Relaxed structures from a DFT study of Ir on Mo's site in free-standing monolayer 2H-MoTe2

They can include metastable forms and reference structures, such as a clean host or a free molecule. Learned potentials proposed many of the starting structures, and made any amorphous part.

A slab (IrMo35Te72, charge -2, net moment 1 μB), relaxed in r2SCAN+rVV10:
108
Lattice="21.2375 0 0 -10.6187 18.3922 0 0 0 20" pbc="T T F"
Te -1.748 5.187 8.107
Te -5.222 17.337 8.139
Te 5.201 17.31 8.11
Te 3.545 2.043 8.219
Te 7.089 2.034 8.218
Te 10.629 2.045 8.203
Te 14.176 2.025 8.217
Te 5.294 5.115 8.22
Te 8.852 5.108 8.212
Te 12.412 5.103 8.217
Te 15.971 5.11 8.224
Te 1.751 5.155 8.153
Te -3.536 8.198 8.21
Te 0.001 8.194 8.225
Te 3.54 8.186 8.205
Te 7.083 8.177 8.209
Te 10.626 8.175 8.211
Te 14.168 8.176 8.205
Te -5.301 11.244 8.2
Te 1.761 11.244 8.199
Te 5.303 11.236 8.203
Te 8.848 11.25 8.214
Te -1.765 11.251 8.195
Te 12.396 11.251 8.22
Te -7.053 14.305 8.198
Te -3.525 14.298 8.218
Te -0.005 14.296 8.195
Te 3.514 14.285 8.214
Te 7.047 14.3 8.208
Te 10.62 14.321 8.202
Te -1.748 17.363 8.201
Te 1.747 17.36 8.21
Te 17.747 2.013 8.277
Te -8.757 17.388 8.272
Te 8.745 17.376 8.268
Te -0.024 1.906 8.445
Mo 10.613 0.003 10
Mo 5.325 3.067 10
Mo 8.866 3.061 10
Mo 12.394 3.05 10
Mo 15.933 3.061 10
Mo 1.837 3.212 10
Mo -1.79 3.321 10
Mo -0.021 6.132 10
Mo 7.079 6.139 10
Mo 10.628 6.129 10
Mo 14.183 6.143 10
Mo -3.464 6.163 10
Mo 3.501 6.155 10
Mo -5.312 9.214 10
Mo -1.777 9.234 10
Mo 1.781 9.222 10
Mo 5.311 9.201 10
Mo 8.853 9.2 10.001
Mo 12.399 9.197 10.001
Mo 3.527 12.243 10
Mo -7.05 12.272 10
Mo -3.53 12.25 10
Mo -0.005 12.267 10
Mo 7.058 12.258 10.001
Mo 10.618 12.281 10.001
Mo -8.811 15.283 10
Mo -5.289 15.345 10
Mo -1.748 15.324 10
Mo 1.741 15.312 10
Mo 5.265 15.34 10.001
Mo 8.819 15.275 10
Ir 10.616 18.056 10
Mo 3.533 18.339 10
Mo 6.812 18.275 10
Mo -6.852 18.359 10
Mo -3.516 18.352 10
Te -0.024 1.906 11.554
Te 17.747 2.014 11.723
Te -8.756 17.389 11.728
Te 8.746 17.377 11.733
Te 3.544 2.043 11.78
Te 7.089 2.034 11.782
Te 10.629 2.045 11.798
Te 14.177 2.026 11.784
Te 5.294 5.115 11.78
Te 8.852 5.108 11.788
Te 12.412 5.103 11.783
Te 15.971 5.11 11.777
Te 1.751 5.155 11.847
Te -3.536 8.197 11.791
Te 0.001 8.193 11.775
Te 3.539 8.186 11.795
Te 7.083 8.177 11.792
Te 10.626 8.175 11.79
Te 14.168 8.176 11.796
Te -5.301 11.244 11.801
Te 1.761 11.244 11.801
Te 5.302 11.236 11.798
Te 8.848 11.25 11.787
Te -1.765 11.251 11.805
Te 12.396 11.251 11.781
Te -7.053 14.305 11.802
Te -3.525 14.298 11.783
Te -0.005 14.296 11.806
Te 3.514 14.285 11.787
Te 7.047 14.3 11.794
Te 10.62 14.321 11.799
Te -1.749 17.363 11.8
Te 1.747 17.36 11.791
Te -1.748 5.187 11.893
Te -5.222 17.337 11.861
Te 5.201 17.31 11.891

A slab (IrMo35Te72, charge -2, net moment 5 μB), relaxed in r2SCAN+rVV10:
108
Lattice="21.2375 0 0 -10.6187 18.3922 0 0 0 20" pbc="T T F"
Te -1.753 5.185 8.129
Te 1.762 5.19 8.127
Te 6.986 14.273 8.143
Te -5.192 17.319 8.118
Te 5.211 17.305 8.116
Te 7.086 2.035 8.211
Te 10.627 2.048 8.201
Te 14.17 2.026 8.216
Te 5.298 5.113 8.215
Te 8.849 5.113 8.215
Te 12.403 5.111 8.215
Te 15.952 5.106 8.215
Te -3.543 8.187 8.209
Te 0 8.198 8.218
Te 3.543 8.187 8.209
Te 7.083 8.182 8.202
Te 10.622 8.192 8.216
Te 14.159 8.183 8.203
Te -5.301 11.24 8.206
Te -1.763 11.24 8.196
Te 1.759 11.238 8.194
Te 5.293 11.229 8.204
Te 8.841 11.27 8.218
Te 12.392 11.272 8.212
Te -7.01 14.3 8.173
Te -3.503 14.285 8.209
Te 0.001 14.288 8.193
Te 3.502 14.28 8.214
Te -1.741 17.362 8.21
Te 1.753 17.36 8.206
Te 3.518 2.028 8.261
Te 17.742 2.01 8.263
Te 10.613 14.375 8.254
Te -8.755 17.406 8.273
Te 8.79 17.372 8.306
Te 0.012 1.977 8.382
Mo 10.628 0.009 10
Mo 5.338 3.075 10
Mo 8.862 3.058 10
Mo 12.392 3.056 10
Mo 15.922 3.066 10
Mo -1.78 3.282 10
Mo 1.797 3.289 9.999
Mo -3.499 6.146 10
Mo 0.004 6.147 10
Mo 3.507 6.148 10
Mo 7.074 6.148 10
Mo 10.626 6.139 10
Mo 14.176 6.145 10
Mo -5.314 9.201 10
Mo -1.777 9.219 10
Mo 1.776 9.219 10
Mo 5.315 9.195 10
Mo 8.839 9.211 10
Mo 12.402 9.216 10
Mo -3.52 12.245 10
Mo 3.515 12.234 10
Mo -7.05 12.281 10
Mo 0 12.256 10
Mo 7.033 12.277 10
Mo 10.62 12.279 10
Mo 8.658 15.219 10
Mo -8.706 15.295 9.999
Mo -5.249 15.332 9.999
Mo -1.738 15.309 10
Mo 1.737 15.313 10
Mo 5.263 15.316 10
Ir 10.656 18.218 9.999
Mo -6.813 18.295 9.999
Mo 3.533 18.345 10
Mo 6.823 18.28 10
Mo -3.518 18.361 10
Te 0.012 1.976 11.617
Te 3.518 2.028 11.738
Te 17.742 2.01 11.737
Te 10.613 14.376 11.745
Te -8.755 17.407 11.724
Te 8.791 17.372 11.693
Te 7.086 2.035 11.788
Te 10.627 2.048 11.799
Te 14.171 2.026 11.784
Te 5.298 5.113 11.785
Te 8.849 5.113 11.785
Te 12.403 5.111 11.785
Te 15.952 5.106 11.785
Te -3.543 8.187 11.791
Te 0 8.198 11.782
Te 3.543 8.186 11.791
Te 7.083 8.182 11.799
Te 10.622 8.192 11.784
Te 14.159 8.183 11.797
Te -5.301 11.24 11.793
Te -1.763 11.24 11.804
Te 1.759 11.237 11.807
Te 5.293 11.229 11.796
Te 8.841 11.27 11.782
Te 12.392 11.272 11.787
Te -7.01 14.301 11.826
Te -3.504 14.285 11.79
Te 0 14.288 11.807
Te 3.502 14.28 11.786
Te -1.741 17.362 11.79
Te 1.753 17.36 11.795
Te -1.753 5.185 11.871
Te 1.762 5.19 11.872
Te 6.986 14.273 11.857
Te -5.193 17.319 11.881
Te 5.211 17.305 11.884

A slab (IrMo35Te72, charge -2, net moment 3 μB), relaxed in r2SCAN+rVV10:
108
Lattice="21.2375 0 0 -10.6187 18.3922 0 0 0 20" pbc="T T F"
Te 8.622 17.285 7.924
Te 6.992 14.237 8.039
Te -6.999 14.256 8.048
Te -8.654 17.318 7.99
Te -5.175 17.327 8.017
Te 10.618 2.049 8.149
Te 7.059 8.155 8.139
Te 10.614 8.161 8.133
Te 14.17 8.16 8.145
Te -5.281 11.213 8.118
Te -1.751 11.225 8.141
Te 1.755 11.226 8.14
Te 5.276 11.21 8.116
Te 8.829 11.219 8.096
Te 12.404 11.229 8.1
Te -3.494 14.277 8.12
Te 0.006 14.293 8.126
Te 3.5 14.284 8.117
Te 10.609 14.302 8.061
Te -1.736 17.37 8.142
Te 1.758 17.371 8.135
Te 5.224 17.353 8.084
Te 7.051 2.045 8.163
Te 14.178 2.057 8.166
Te 17.771 2.087 8.199
Te -1.735 5.105 8.231
Te 1.723 5.136 8.18
Te 5.266 5.103 8.181
Te 8.828 5.1 8.163
Te 12.393 5.106 8.155
Te 15.954 5.113 8.179
Te -3.523 8.169 8.162
Te -0.006 8.17 8.196
Te 3.517 8.169 8.167
Te 3.429 2.076 8.263
Te 0.012 1.759 8.64
Ir 10.56 17.638 9.593
Mo -8.753 15.297 9.797
Mo 8.725 15.304 9.796
Mo 10.635 0.004 9.94
Mo 8.846 3.047 9.947
Mo 12.384 3.063 9.947
Mo 10.615 6.127 9.938
Mo -5.304 9.2 9.937
Mo 5.304 9.2 9.935
Mo 8.837 9.193 9.912
Mo 12.389 9.199 9.913
Mo -3.523 12.244 9.921
Mo 7.05 12.249 9.887
Mo -7.049 12.257 9.888
Mo 0.004 12.268 9.938
Mo 3.526 12.252 9.921
Mo 10.611 12.256 9.855
Mo -5.269 15.322 9.881
Mo -1.742 15.314 9.924
Mo 1.756 15.322 9.925
Mo 5.286 15.302 9.883
Mo -6.842 18.286 9.868
Mo -3.526 18.358 9.927
Mo 3.525 18.374 9.931
Mo 6.968 18.37 9.878
Mo 5.311 3.071 9.973
Mo 15.941 3.07 9.969
Mo 7.058 6.134 9.951
Mo 14.16 6.129 9.951
Mo -3.534 6.166 9.981
Mo 0.008 6.17 10.037
Mo 3.508 6.162 9.983
Mo -1.776 9.219 9.965
Mo 1.767 9.221 9.965
Mo -1.803 3.167 10.108
Mo 1.741 3.291 10.115
Te 8.851 17.4 11.544
Te -8.875 17.461 11.474
Te 10.612 14.362 11.573
Te 3.507 1.965 11.71
Te 7.074 2.015 11.737
Te 10.618 2.04 11.742
Te 14.157 2.031 11.732
Te 8.839 5.104 11.729
Te 12.383 5.11 11.737
Te 7.081 8.186 11.727
Te 10.614 8.19 11.71
Te 14.147 8.19 11.723
Te -5.315 11.254 11.713
Te -1.769 11.265 11.741
Te 1.773 11.265 11.742
Te 5.312 11.25 11.712
Te 8.855 11.265 11.673
Te 12.379 11.275 11.671
Te -7.078 14.322 11.665
Te -3.533 14.295 11.696
Te 0.005 14.306 11.733
Te 3.539 14.3 11.701
Te 7.074 14.3 11.672
Te 5.282 17.325 11.71
Te -1.752 17.358 11.721
Te 1.77 17.359 11.731
Te 17.683 1.98 11.768
Te 5.294 5.108 11.757
Te 15.928 5.114 11.757
Te -3.552 8.21 11.761
Te -0.006 8.24 11.781
Te 3.548 8.213 11.756
Te -5.243 17.305 11.767
Te -1.785 5.197 11.861
Te 1.782 5.25 11.909
Te -0.002 2.338 12.076

A slab (IrMo35Te72, charge -2, net moment 1 μB), relaxed in r2SCAN+rVV10:
108
Lattice="21.2375 0 0 -10.6187 18.3922 0 0 0 20" pbc="T T F"
Te -1.752 5.196 8.11
Te -6.996 14.276 8.108
Te 8.708 17.285 8.14
Te 3.541 2.046 8.192
Te 7.076 2.028 8.226
Te 10.622 2.048 8.209
Te 14.168 2.044 8.196
Te 1.759 5.142 8.164
Te 5.294 5.114 8.226
Te 8.849 5.109 8.206
Te 12.403 5.112 8.218
Te 15.967 5.113 8.236
Te -3.529 8.2 8.205
Te 0.009 8.19 8.229
Te 3.54 8.183 8.195
Te 7.083 8.174 8.208
Te 10.628 8.186 8.217
Te 14.17 8.182 8.199
Te -5.281 11.236 8.203
Te -1.755 11.249 8.189
Te 1.763 11.242 8.199
Te 5.3 11.228 8.216
Te 8.851 11.246 8.196
Te 12.412 11.273 8.237
Te -3.524 14.307 8.23
Te -0.002 14.3 8.199
Te 3.506 14.286 8.198
Te 7.015 14.267 8.187
Te -5.29 17.347 8.166
Te 5.249 17.335 8.191
Te -1.763 17.368 8.195
Te 1.757 17.369 8.217
Te 17.74 2.022 8.258
Te 10.618 14.351 8.259
Te -0.028 1.969 8.404
Te -8.932 17.381 8.405
Mo 3.682 0.028 10
Mo 10.604 0.001 10
Mo 14.149 0.004 10
Mo 15.919 3.044 10
Mo 5.298 3.059 10
Mo 8.856 3.07 10
Mo 12.401 3.056 10
Mo 1.866 3.182 10
Mo -1.815 3.32 10
Mo -0.011 6.121 10
Mo 7.086 6.135 10
Mo 10.618 6.131 10
Mo -3.461 6.172 10
Mo 3.499 6.163 10
Mo 14.174 6.151 10
Mo -5.303 9.2 10
Mo -1.772 9.233 10
Mo 1.794 9.216 10
Mo 5.302 9.183 10
Mo 8.846 9.211 10
Mo 12.414 9.199 10
Mo -3.509 12.241 10
Mo -6.999 12.311 10
Mo -0.002 12.261 10
Mo 3.517 12.257 10
Mo 7.075 12.251 10
Mo 10.591 12.262 10
Mo -8.652 15.155 10
Mo -5.329 15.324 10
Mo -1.741 15.34 10
Mo 1.755 15.311 10
Mo 5.255 15.293 10
Mo 8.716 15.314 10
Ir 10.283 18.206 10
Mo -3.533 18.342 10
Mo 7.013 18.286 10
Te -0.029 1.969 11.596
Te -8.933 17.381 11.595
Te 17.74 2.022 11.742
Te 10.618 14.351 11.74
Te 3.541 2.046 11.808
Te 7.076 2.028 11.774
Te 10.622 2.048 11.791
Te 14.168 2.044 11.804
Te 1.759 5.142 11.836
Te 5.294 5.114 11.774
Te 8.849 5.109 11.794
Te 12.403 5.112 11.782
Te 15.967 5.113 11.764
Te -3.529 8.201 11.795
Te 0.009 8.19 11.771
Te 3.54 8.183 11.805
Te 7.083 8.175 11.791
Te 10.628 8.186 11.783
Te 14.17 8.182 11.801
Te -5.281 11.236 11.797
Te -1.755 11.249 11.81
Te 1.763 11.242 11.801
Te 5.3 11.228 11.783
Te 8.851 11.246 11.804
Te 12.412 11.273 11.763
Te -3.524 14.306 11.769
Te -0.002 14.3 11.801
Te 3.506 14.286 11.802
Te 7.015 14.267 11.813
Te -5.29 17.346 11.835
Te 5.25 17.335 11.809
Te -1.763 17.368 11.805
Te 1.757 17.369 11.783
Te -1.751 5.196 11.89
Te -6.996 14.276 11.892
Te 8.708 17.285 11.859

A slab (IrMo35Te72, charge -2, net moment 1 μB), relaxed in HSE06:
108
Lattice="21.0747 0 0 -10.5374 18.2512 0 0 0 20" pbc="T T F"
Te -1.73 5.147 8.118
Te 1.75 5.121 8.145
Te -5.171 17.198 8.138
Te 5.14 17.161 8.108
Te 3.52 2.026 8.243
Te 7.038 2.017 8.218
Te 10.544 2.022 8.208
Te 14.054 1.982 8.238
Te 5.263 5.077 8.228
Te 8.791 5.066 8.224
Te 12.322 5.058 8.221
Te 15.855 5.083 8.24
Te -3.507 8.145 8.206
Te 0.001 8.126 8.239
Te 3.52 8.123 8.216
Te 7.036 8.115 8.21
Te 10.55 8.112 8.219
Te 14.058 8.117 8.212
Te 5.263 11.146 8.21
Te -5.263 11.158 8.21
Te -1.754 11.163 8.202
Te 1.747 11.151 8.202
Te 8.783 11.166 8.226
Te 12.299 11.169 8.22
Te -7.001 14.199 8.213
Te -3.5 14.183 8.218
Te -0.013 14.176 8.2
Te 3.482 14.168 8.229
Te 6.991 14.185 8.204
Te 10.532 14.222 8.213
Te -1.739 17.224 8.213
Te 1.711 17.205 8.201
Te 17.58 2.006 8.275
Te -8.678 17.256 8.262
Te 8.653 17.265 8.299
Te -0.024 1.884 8.451
Mo 5.302 3.047 10
Mo 8.795 3.027 10
Mo 12.285 3.024 10
Mo 15.793 3.043 10
Mo 1.812 3.218 10
Mo -1.805 3.29 10
Mo -3.416 6.147 10
Mo 0.005 6.07 10
Mo 3.48 6.102 10
Mo 7.03 6.099 10
Mo 10.558 6.081 10
Mo 14.066 6.104 10
Mo -5.267 9.14 10
Mo 1.772 9.15 10
Mo 5.284 9.127 10
Mo 8.787 9.126 10
Mo 12.304 9.138 10
Mo -1.772 9.165 10
Mo 3.497 12.135 10
Mo -7.005 12.175 10
Mo -3.503 12.16 10
Mo -0.004 12.164 10
Mo 7.001 12.168 10
Mo 10.544 12.192 10
Mo -8.749 15.191 10
Mo -5.238 15.224 10
Mo -1.743 15.193 10
Mo 1.708 15.189 10
Mo 5.234 15.209 10
Mo 8.729 15.164 10
Ir 10.548 17.904 10
Mo 3.47 18.137 10
Mo -6.787 18.19 10
Mo -3.491 18.219 10
Mo -0.004 18.246 10
Mo 6.701 18.151 10
Te -0.024 1.884 11.549
Te 17.58 2.006 11.725
Te -8.679 17.256 11.737
Te 8.653 17.265 11.701
Te 3.52 2.026 11.757
Te 7.038 2.017 11.782
Te 10.544 2.022 11.792
Te 14.054 1.982 11.762
Te 5.263 5.077 11.773
Te 8.791 5.066 11.776
Te 12.322 5.058 11.779
Te 15.855 5.083 11.76
Te -3.507 8.145 11.795
Te 0.001 8.126 11.761
Te 3.52 8.123 11.784
Te 7.036 8.115 11.79
Te 10.55 8.112 11.781
Te 14.058 8.117 11.788
Te 5.263 11.146 11.791
Te -5.263 11.158 11.79
Te -1.754 11.163 11.798
Te 1.747 11.151 11.798
Te 8.783 11.166 11.774
Te 12.299 11.169 11.78
Te -7.001 14.199 11.787
Te -3.5 14.183 11.783
Te -0.013 14.176 11.8
Te 3.482 14.169 11.771
Te 6.992 14.185 11.796
Te 10.532 14.222 11.787
Te -1.739 17.224 11.787
Te 1.711 17.205 11.799
Te -1.73 5.147 11.882
Te 1.75 5.121 11.855
Te -5.171 17.198 11.862
Te 5.14 17.161 11.892

A slab (IrMo35Te72, charge -2, net moment 3 μB), relaxed in HSE06:
108
Lattice="21.0747 0 0 -10.5374 18.2512 0 0 0 20" pbc="T T F"
Te -1.74 5.141 8.122
Te 1.735 5.158 8.123
Te -5.144 17.169 8.106
Te 5.155 17.181 8.119
Te 7.025 1.986 8.243
Te 10.536 2.023 8.205
Te 14.049 2.013 8.215
Te 5.23 5.091 8.235
Te 8.761 5.061 8.22
Te 12.294 5.063 8.23
Te 15.822 5.068 8.223
Te -3.52 8.121 8.224
Te 0.003 8.137 8.234
Te 3.512 8.149 8.206
Te 7.024 8.121 8.214
Te 10.531 8.112 8.217
Te 14.043 8.112 8.208
Te -5.265 11.15 8.208
Te -1.75 11.154 8.201
Te 1.752 11.165 8.203
Te 5.264 11.159 8.209
Te 8.779 11.17 8.219
Te 12.294 11.166 8.229
Te -6.997 14.192 8.204
Te -3.487 14.174 8.233
Te 0.008 14.176 8.198
Te 3.491 14.175 8.213
Te 6.995 14.197 8.22
Te 10.543 14.223 8.212
Te -1.713 17.208 8.198
Te 1.737 17.223 8.22
Te 3.502 2.019 8.271
Te 17.594 2.005 8.279
Te 8.676 17.25 8.261
Te -8.66 17.28 8.307
Te 0.032 1.903 8.445
Mo 10.536 -0.001 10
Mo 8.801 3.028 10
Mo 12.29 3.016 10
Mo 15.776 3.046 10
Mo 5.283 3.059 10
Mo -1.773 3.275 10
Mo 1.814 3.294 10
Mo -3.473 6.087 10
Mo -0.007 6.089 10
Mo 7.016 6.106 10
Mo 10.523 6.083 10
Mo 14.062 6.097 10
Mo 3.43 6.151 10
Mo 5.271 9.144 10
Mo 8.78 9.14 10
Mo 12.293 9.122 10
Mo 15.786 9.132 10
Mo -1.765 9.154 10
Mo 1.772 9.167 10
Mo -3.499 12.136 10
Mo -6.999 12.174 10
Mo -0.001 12.167 10
Mo 3.503 12.158 10
Mo 7.006 12.17 10
Mo 10.531 12.194 10
Mo -8.735 15.17 10
Mo -5.244 15.218 10
Mo -1.708 15.195 10
Mo 1.74 15.183 10
Mo 5.217 15.22 10
Mo 8.752 15.19 10
Ir 10.512 17.93 10.001
Mo -3.471 18.135 10
Mo 6.763 18.13 10
Mo -6.697 18.166 10
Mo 3.502 18.218 10
Te 0.032 1.904 11.554
Te 3.502 2.02 11.728
Te 17.594 2.005 11.721
Te -8.659 17.281 11.693
Te 8.676 17.25 11.74
Te 7.025 1.986 11.756
Te 10.536 2.023 11.795
Te 14.049 2.013 11.785
Te 5.23 5.091 11.765
Te 8.761 5.061 11.78
Te 12.294 5.063 11.77
Te 15.822 5.068 11.777
Te -3.519 8.121 11.776
Te 0.003 8.136 11.766
Te 3.512 8.149 11.794
Te 7.024 8.121 11.786
Te 10.531 8.112 11.783
Te 14.043 8.112 11.792
Te -5.264 11.149 11.792
Te -1.75 11.154 11.799
Te 1.751 11.165 11.797
Te 5.264 11.159 11.791
Te 8.779 11.17 11.782
Te 12.294 11.165 11.772
Te -6.997 14.192 11.796
Te -3.487 14.174 11.767
Te 0.008 14.176 11.802
Te 3.491 14.175 11.788
Te 6.995 14.197 11.781
Te 10.543 14.223 11.789
Te -1.713 17.208 11.802
Te 1.737 17.223 11.78
Te -1.739 5.141 11.878
Te 1.735 5.158 11.876
Te -5.144 17.169 11.894
Te 5.155 17.182 11.881

A slab (IrMo35Te72, charge -2, net moment 1 μB), relaxed in HSE06:
108
Lattice="21.0747 0 0 -10.5374 18.2512 0 0 0 20" pbc="T T F"
Te -1.743 5.186 8.132
Te 1.743 5.166 8.145
Te 6.919 14.103 8.146
Te -6.968 14.17 8.138
Te 3.496 2.037 8.236
Te 7.021 2.009 8.229
Te 10.549 2.023 8.214
Te 14.077 2.011 8.211
Te 5.248 5.078 8.229
Te 8.778 5.057 8.217
Te 12.31 5.057 8.223
Te 15.84 5.065 8.234
Te -3.517 8.144 8.211
Te 3.505 8.131 8.204
Te 7.021 8.098 8.211
Te 10.541 8.103 8.224
Te 14.055 8.105 8.205
Te -0.004 8.157 8.226
Te 5.236 11.123 8.218
Te 8.763 11.133 8.212
Te -5.261 11.15 8.212
Te -1.759 11.172 8.199
Te 1.735 11.163 8.202
Te 12.304 11.155 8.231
Te -3.507 14.197 8.233
Te -0.008 14.194 8.207
Te 3.471 14.17 8.207
Te 8.717 17.094 8.223
Te -5.236 17.203 8.153
Te -1.745 17.235 8.209
Te 1.754 17.23 8.216
Te 5.242 17.183 8.209
Te 17.627 2.006 8.262
Te 0.005 2.059 8.348
Te 10.524 14.185 8.256
Te -8.893 17.286 8.415
Ir 20.771 0.001 10
Mo 5.274 3.049 10
Mo 8.793 3.028 10
Mo 12.314 3.02 10
Mo 15.814 3.024 10
Mo -1.777 3.308 10
Mo 1.821 3.267 10
Mo -3.469 6.132 10
Mo -0.003 6.125 10
Mo 3.472 6.129 10
Mo 7.024 6.083 10
Mo 10.54 6.068 10
Mo 14.067 6.09 10
Mo 5.259 9.104 10
Mo 8.767 9.112 10
Mo 12.314 9.111 10
Mo 15.796 9.129 10
Mo -1.771 9.171 10
Mo 1.765 9.16 10
Mo 6.984 12.134 10
Mo 10.515 12.121 10
Mo -6.986 12.192 10
Mo -3.502 12.155 10
Mo -0.013 12.172 10
Mo 3.475 12.154 10
Mo 8.583 15.03 10
Mo -8.637 15.059 10
Mo 5.228 15.133 10
Mo -5.285 15.212 10
Mo -1.737 15.218 10
Mo 1.737 15.198 10
Mo 6.994 18.145 10
Mo -6.858 18.223 10
Mo -3.51 18.202 10
Mo 0.002 18.248 10
Mo 3.51 18.233 10
Te -8.893 17.286 11.585
Te 17.627 2.006 11.738
Te 0.005 2.059 11.651
Te 10.524 14.185 11.744
Te 3.496 2.037 11.764
Te 7.021 2.009 11.771
Te 10.549 2.023 11.787
Te 14.077 2.011 11.789
Te 5.248 5.078 11.772
Te 8.778 5.057 11.783
Te 12.31 5.057 11.777
Te 15.84 5.065 11.766
Te -3.517 8.144 11.789
Te 3.505 8.131 11.796
Te 7.021 8.098 11.79
Te 10.541 8.104 11.776
Te 14.055 8.105 11.795
Te -0.004 8.157 11.774
Te 5.236 11.123 11.782
Te 8.763 11.133 11.788
Te -5.261 11.15 11.788
Te -1.759 11.172 11.802
Te 1.735 11.163 11.798
Te 12.304 11.155 11.769
Te -3.507 14.197 11.767
Te -0.008 14.194 11.794
Te 3.471 14.17 11.793
Te 8.717 17.094 11.777
Te -5.236 17.203 11.847
Te -1.745 17.235 11.792
Te 1.754 17.23 11.784
Te 5.242 17.183 11.791
Te -1.743 5.186 11.868
Te 1.743 5.166 11.855
Te 6.919 14.103 11.854
Te -6.968 14.17 11.862

A slab (IrMo35Te72, charge -2, net moment 5 μB), relaxed in HSE06:
108
Lattice="21.0747 0 0 -10.5374 18.2512 0 0 0 20" pbc="T T F"
Te -1.741 5.149 8.132
Te 1.744 5.155 8.129
Te 6.917 14.157 8.148
Te -5.139 17.182 8.12
Te 5.158 17.167 8.119
Te 7.036 2.02 8.218
Te 10.544 2.034 8.206
Te 14.055 2.01 8.223
Te 5.257 5.078 8.222
Te 8.78 5.076 8.225
Te 12.305 5.074 8.224
Te 15.826 5.071 8.222
Te -3.519 8.125 8.217
Te -0.004 8.136 8.224
Te 3.512 8.124 8.217
Te 7.027 8.122 8.207
Te 10.538 8.133 8.222
Te 14.047 8.123 8.209
Te 1.74 11.149 8.2
Te 5.245 11.139 8.21
Te -5.263 11.154 8.213
Te -1.753 11.152 8.203
Te 8.768 11.186 8.228
Te 12.295 11.188 8.219
Te -6.956 14.193 8.185
Te -3.474 14.172 8.214
Te -0.003 14.176 8.199
Te 3.465 14.166 8.22
Te -1.723 17.228 8.217
Te 1.733 17.225 8.212
Te 3.495 2.014 8.278
Te 17.598 1.995 8.278
Te 10.527 14.267 8.265
Te 8.711 17.234 8.316
Te -8.669 17.276 8.271
Te 0.01 1.94 8.402
Mo 10.546 0.011 10
Mo 8.796 3.035 10
Mo 12.292 3.032 10
Mo 15.786 3.05 10
Mo 5.308 3.06 10
Mo -1.769 3.269 10
Mo 1.779 3.279 10
Mo -3.476 6.1 10
Mo 0.002 6.106 10
Mo 3.477 6.101 10
Mo 7.017 6.106 10
Mo 10.543 6.096 10
Mo 14.065 6.103 10
Mo -1.766 9.148 10
Mo 1.757 9.148 10
Mo 5.273 9.123 10
Mo 8.768 9.141 10
Mo 12.304 9.148 10
Mo 15.797 9.132 10
Mo -3.495 12.15 10
Mo 3.48 12.136 10
Mo -6.998 12.184 10
Mo -0.004 12.161 10
Mo 6.968 12.178 10
Mo 10.538 12.183 10
Mo 8.572 15.092 10
Mo -8.641 15.189 10
Mo -5.197 15.213 10
Mo -1.725 15.189 10
Mo 1.717 15.194 10
Mo 5.206 15.193 10
Ir 10.588 18.037 10.001
Mo -6.739 18.145 10
Mo 6.747 18.132 10
Mo -3.482 18.221 10
Mo 3.495 18.204 10
Te 0.01 1.94 11.598
Te 3.495 2.014 11.722
Te 17.598 1.995 11.722
Te 10.526 14.267 11.735
Te 8.711 17.234 11.684
Te -8.669 17.276 11.729
Te 7.036 2.02 11.782
Te 10.544 2.034 11.794
Te 14.055 2.01 11.777
Te 5.257 5.078 11.778
Te 8.78 5.076 11.775
Te 12.305 5.074 11.776
Te 15.826 5.071 11.778
Te -3.519 8.125 11.783
Te -0.004 8.137 11.776
Te 3.512 8.124 11.783
Te 7.027 8.122 11.793
Te 10.538 8.133 11.778
Te 14.047 8.123 11.791
Te 1.74 11.149 11.8
Te 5.244 11.139 11.79
Te -5.263 11.154 11.787
Te -1.753 11.152 11.797
Te 8.768 11.186 11.772
Te 12.295 11.188 11.781
Te -6.955 14.193 11.815
Te -3.474 14.172 11.786
Te -0.003 14.176 11.801
Te 3.465 14.166 11.78
Te -1.723 17.228 11.783
Te 1.733 17.225 11.788
Te -1.741 5.149 11.868
Te 1.744 5.155 11.871
Te 6.917 14.157 11.852
Te -5.139 17.182 11.88
Te 5.158 17.166 11.881
